Relaxed structures: R-3m CdCl2(0001) on Fm-3m BaSe(100)

5 cells of CdCl2(0001) on 3 of BaSe(100), with [10-10] along [001]; the film is strained by +3.3% and −0.6% in the plane and −1.1% along its normal. The learned potential PET-MAD placed the film on the substrate, for up to three pairs of terminations. DFT then relaxed up to 6 Å on each side of the interface, with the rest of the substrate held and the rest of the film rigid, and the same atoms of each slab alone.

The interface (18 Ba, 20 Cd, 40 Cl and 18 Se atoms), relaxed in r2SCAN+rVV10:
96
Lattice="4.6734 4.6734 0 -9.3468 4.6734 0 0 0 53.76" pbc="T T F"
Se 0.002 0.005 6.997
Ba -2.334 2.341 7.02
Ba 2.339 2.341 7.02
Se -4.672 4.679 6.997
Se 0.002 4.679 6.997
Ba -2.334 7.014 7.02
Ba 0.003 0.005 10.25
Ba -4.67 4.679 10.25
Ba 0.003 4.679 10.25
Se -2.335 2.343 10.255
Se 2.338 2.343 10.255
Se -2.335 7.017 10.255
Se 0 0 13.57
Ba -2.337 2.337 13.57
Ba 2.337 2.337 13.57
Se -4.673 4.673 13.57
Se 0 4.673 13.57
Ba -2.337 7.01 13.57
Ba 0 0 16.875
Se -2.337 2.337 16.875
Se 2.337 2.337 16.875
Ba -4.673 4.673 16.875
Ba 0 4.673 16.875
Se -2.337 7.01 16.875
Ba -2.339 2.333 20.188
Se -4.675 4.669 20.197
Se 0 4.669 20.198
Ba -7.015 7.002 20.185
Ba -2.338 7.004 20.188
Se -4.68 9.338 20.188
Se -2.334 2.332 23.441
Se -7.03 6.985 23.438
Se -2.34 7.004 23.442
Ba -4.681 9.335 23.435
Ba -4.677 4.664 23.455
Ba -0.003 4.665 23.455
Cl -0.129 2.544 26.679
Cl -6.631 4.4 26.673
Cl -2.962 5.256 26.734
Cl 0.742 6.214 26.744
Cl -5.67 8.189 26.663
Cd -7.286 6.576 28.018
Cd -1.684 0.964 28.098
Cd -3.543 7.501 28.078
Cd -4.507 3.754 28.192
Cd -0.761 4.675 28.201
Cl 1.463 4.039 29.508
Cl -8.833 5.019 29.48
Cl -5.14 5.977 29.502
Cl -2.317 3.093 29.557
Cl -1.421 6.875 29.551
Cl -1.638 1.004 32.441
Cl -4.442 3.808 32.441
Cl -0.703 4.743 32.441
Cl -7.246 6.612 32.441
Cl -3.507 7.547 32.441
Cd -2.267 3.181 33.856
Cd 1.472 4.116 33.856
Cd -8.809 5.05 33.856
Cd -5.071 5.985 33.856
Cd -1.332 6.92 33.856
Cl -0.09 2.554 35.269
Cl -6.633 4.423 35.269
Cl -2.894 5.358 35.269
Cl 0.844 6.292 35.269
Cl -5.698 8.162 35.269
Cl -2.261 3.185 38.168
Cl 1.478 4.12 38.168
Cl -8.804 5.054 38.168
Cl -5.065 5.989 38.168
Cl -1.326 6.924 38.168
Cd -0.086 2.558 39.582
Cd -6.628 4.427 39.582
Cd -2.89 5.362 39.582
Cd 0.849 6.296 39.582
Cd -5.694 8.166 39.582
Cl -1.648 0.996 40.996
Cl -4.452 3.8 40.996
Cl -0.713 4.735 40.996
Cl -7.256 6.604 40.996
Cl -3.517 7.539 40.996
Cl -0.047 2.597 43.952
Cl -6.59 4.466 43.952
Cl -2.852 5.401 43.952
Cl 0.887 6.335 43.952
Cl -5.656 8.205 43.952
Cd -1.609 1.036 45.362
Cd -4.414 3.84 45.362
Cd -0.675 4.774 45.362
Cd -7.218 6.644 45.362
Cd -3.479 7.578 45.362
Cl -2.236 3.214 46.778
Cl 1.503 4.149 46.778
Cl -8.779 5.083 46.778
Cl -5.04 6.018 46.778
Cl -1.301 6.952 46.778

The strained slab of R-3m CdCl2(0001) alone (20 Cd and 40 Cl atoms), relaxed in r2SCAN+rVV10:
60
Lattice="4.6734 4.6734 0 -9.3468 4.6734 0 0 0 33.6" pbc="T T F"
Cl -0.135 2.501 6.742
Cl -6.678 4.37 6.742
Cl -2.939 5.305 6.742
Cl 0.8 6.239 6.742
Cl -5.743 8.109 6.742
Cd -1.693 0.941 8.161
Cd -4.497 3.745 8.161
Cd -0.758 4.68 8.161
Cd -7.301 6.549 8.161
Cd -3.562 7.484 8.161
Cl -2.319 3.119 9.571
Cl 1.42 4.053 9.571
Cl -8.862 4.988 9.571
Cl -5.123 5.923 9.571
Cl -1.385 6.857 9.571
Cl -1.644 0.989 12.521
Cl -4.448 3.793 12.521
Cl -0.709 4.728 12.521
Cl -7.252 6.597 12.521
Cl -3.514 7.532 12.521
Cd -2.273 3.166 13.935
Cd 1.466 4.101 13.935
Cd -8.816 5.035 13.935
Cd -5.077 5.97 13.935
Cd -1.338 6.905 13.935
Cl -0.097 2.539 15.349
Cl -6.639 4.408 15.349
Cl -2.901 5.343 15.349
Cl 0.838 6.277 15.349
Cl -5.705 8.147 15.349
Cl -2.267 3.17 18.247
Cl 1.471 4.105 18.247
Cl -8.81 5.039 18.247
Cl -5.071 5.974 18.247
Cl -1.333 6.909 18.247
Cd -0.092 2.543 19.662
Cd -6.635 4.412 19.662
Cd -2.896 5.347 19.662
Cd 0.843 6.281 19.662
Cd -5.7 8.151 19.662
Cl -1.654 0.981 21.075
Cl -4.458 3.785 21.075
Cl -0.72 4.72 21.075
Cl -7.262 6.589 21.075
Cl -3.524 7.524 21.075
Cl -0.054 2.582 24.031
Cl -6.597 4.451 24.031
Cl -2.858 5.386 24.031
Cl 0.881 6.32 24.031
Cl -5.662 8.19 24.031
Cd -1.616 1.021 25.442
Cd -4.42 3.825 25.442
Cd -0.681 4.759 25.442
Cd -7.224 6.629 25.442
Cd -3.485 7.563 25.442
Cl -2.243 3.199 26.858
Cl 1.496 4.133 26.858
Cl -8.785 5.068 26.858
Cl -5.046 6.003 26.858
Cl -1.308 6.938 26.858
